Relaxed structures from a DFT study of Pd on Pt's site at the coherent twin boundary on (111) in Pt (Fm-3m)

They can include metastable forms and reference structures, such as a clean host or a free molecule. Learned potentials proposed many of the starting structures, and made any amorphous part.

A guest at one site (PdPt191), relaxed in r2SCAN:
192
Lattice="8.3613 -4.8274 0 0 9.6548 0 0 0 36.4897" pbc="T T T"
Pt 5.577 -3.22 2.234
Pt 1.393 -0.804 2.236
Pt 4.179 -0.804 2.237
Pt 6.968 -0.806 2.237
Pt 0 1.608 2.236
Pt 2.784 1.607 2.234
Pt 5.576 1.611 2.237
Pt 1.393 4.021 2.237
Pt 4.183 4.023 2.237
Pt 6.969 4.023 2.236
Pt 0 6.44 2.234
Pt 2.786 6.438 2.237
Pt 6.969 -4.023 4.509
Pt 2.792 -1.612 4.516
Pt 5.577 -1.61 4.51
Pt 1.392 0.804 4.509
Pt 4.179 0.803 4.51
Pt 6.967 0.807 4.51
Pt 0 3.224 4.516
Pt 2.785 3.217 4.51
Pt 5.569 3.215 4.516
Pt 1.394 5.635 4.51
Pt 4.183 5.63 4.51
Pt 0 8.047 4.509
Pt 4.182 -2.414 6.784
Pt 6.968 -2.414 6.783
Pt 0 0 6.782
Pt 2.786 0 6.783
Pt 5.574 0 6.783
Pt 1.393 2.413 6.783
Pt 4.179 2.413 6.784
Pt 6.968 2.414 6.783
Pt 0 4.829 6.784
Pt 2.787 4.827 6.783
Pt 5.575 4.827 6.783
Pt 1.393 7.242 6.783
Pt 5.573 -3.217 9.084
Pt 1.394 -0.805 9.084
Pt 4.18 -0.804 9.085
Pt 6.967 -0.805 9.085
Pt 0 1.609 9.084
Pt 2.788 1.61 9.084
Pt 5.575 1.609 9.085
Pt 1.394 4.022 9.085
Pt 4.181 4.023 9.085
Pt 6.968 4.023 9.084
Pt 0 6.435 9.084
Pt 2.786 6.436 9.085
Pt 4.181 -2.414 11.386
Pt 6.968 -2.414 11.386
Pt 0 0 11.386
Pt 2.787 0 11.386
Pt 5.574 0 11.386
Pt 1.394 2.413 11.386
Pt 4.181 2.414 11.386
Pt 6.968 2.414 11.386
Pt 0 4.827 11.386
Pt 2.787 4.827 11.386
Pt 5.574 4.828 11.386
Pt 1.393 7.241 11.386
Pt 6.968 -4.023 13.657
Pt 2.787 -1.609 13.657
Pt 5.574 -1.609 13.657
Pt 1.393 0.805 13.657
Pt 4.181 0.804 13.657
Pt 6.968 0.805 13.657
Pt 0 3.218 13.657
Pt 2.787 3.218 13.657
Pt 5.574 3.218 13.657
Pt 1.394 5.632 13.657
Pt 4.181 5.632 13.657
Pt 0 8.046 13.657
Pt 5.574 -3.218 15.932
Pt 1.394 -0.805 15.931
Pt 4.181 -0.805 15.932
Pt 6.968 -0.805 15.932
Pt 0 1.609 15.931
Pt 2.787 1.609 15.932
Pt 5.574 1.609 15.932
Pt 1.394 4.023 15.932
Pt 4.181 4.023 15.932
Pt 6.968 4.023 15.931
Pt 0 6.437 15.932
Pt 2.787 6.437 15.932
Pt 4.181 -2.414 18.208
Pt 6.968 -2.414 18.208
Pt 0 0 18.208
Pt 2.787 0 18.208
Pt 5.574 0 18.208
Pt 1.394 2.414 18.208
Pt 4.181 2.414 18.208
Pt 6.968 2.414 18.208
Pt 0 4.827 18.208
Pt 2.787 4.827 18.208
Pt 5.574 4.827 18.208
Pt 1.394 7.241 18.208
Pt 6.968 -4.023 20.484
Pt 2.787 -1.609 20.484
Pt 5.574 -1.609 20.484
Pt 1.394 0.805 20.484
Pt 4.181 0.805 20.484
Pt 6.968 0.805 20.484
Pt 0 3.218 20.484
Pt 2.787 3.218 20.484
Pt 5.574 3.218 20.484
Pt 1.394 5.632 20.484
Pt 4.181 5.632 20.484
Pt 0 8.046 20.484
Pt 5.574 -3.218 22.758
Pt 1.393 -0.805 22.758
Pt 4.181 -0.804 22.758
Pt 6.968 -0.805 22.758
Pt 0 1.609 22.758
Pt 2.787 1.609 22.758
Pt 5.574 1.609 22.758
Pt 1.394 4.023 22.758
Pt 4.181 4.023 22.758
Pt 6.968 4.023 22.758
Pt 0 6.436 22.758
Pt 2.787 6.437 22.758
Pt 4.181 -2.414 25.029
Pt 6.968 -2.414 25.03
Pt 0 0 25.03
Pt 2.787 0 25.03
Pt 5.574 0 25.029
Pt 1.393 2.414 25.03
Pt 4.181 2.414 25.029
Pt 6.968 2.414 25.03
Pt 0 4.827 25.029
Pt 2.787 4.827 25.029
Pt 5.574 4.827 25.03
Pt 1.394 7.241 25.03
Pt 6.968 -4.023 27.331
Pt 2.788 -1.61 27.332
Pt 5.575 -1.609 27.33
Pt 1.394 0.805 27.331
Pt 4.18 0.804 27.33
Pt 6.967 0.805 27.33
Pt 0 3.22 27.332
Pt 2.786 3.218 27.33
Pt 5.573 3.217 27.332
Pt 1.394 5.632 27.33
Pt 4.181 5.631 27.33
Pt 0 8.046 27.331
Pt 4.179 -2.413 29.632
Pt 6.968 -2.414 29.632
Pt 0 0 29.634
Pt 2.786 0 29.632
Pt 5.574 0 29.633
Pt 1.393 2.413 29.632
Pt 4.182 2.414 29.632
Pt 6.968 2.414 29.632
Pt 0 4.826 29.632
Pt 2.787 4.827 29.633
Pt 5.575 4.828 29.632
Pt 1.393 7.242 29.632
Pt 5.569 -3.215 31.899
Pt 1.392 -0.804 31.907
Pt 4.179 -0.803 31.905
Pt 6.967 -0.807 31.905
Pt 0 1.608 31.907
Pt 2.792 1.612 31.899
Pt 5.577 1.61 31.905
Pt 1.394 4.02 31.905
Pt 4.183 4.025 31.905
Pt 6.969 4.023 31.907
Pt 0 6.431 31.899
Pt 2.785 6.437 31.905
Pt 6.969 -4.023 34.179
Pt 2.784 -1.607 34.182
Pt 5.576 -1.611 34.179
Pt 1.393 0.804 34.179
Pt 4.179 0.804 34.179
Pt 6.968 0.806 34.179
Pt 0 3.215 34.182
Pt 2.786 3.217 34.179
Pt 5.577 3.22 34.182
Pt 1.393 5.634 34.179
Pt 4.183 5.631 34.179
Pt 0 8.047 34.179
Pt 4.181 -2.414 36.453
Pt 6.97 -2.417 36.453
Pd 0 0 36.453
Pt 2.784 0 36.453
Pt 5.574 0 36.453
Pt 1.392 2.411 36.453
Pt 4.181 2.414 36.453
Pt 6.97 2.417 36.453
Pt 0 4.827 36.453
Pt 2.787 4.827 36.453
Pt 5.578 4.827 36.453
Pt 1.392 7.244 36.453
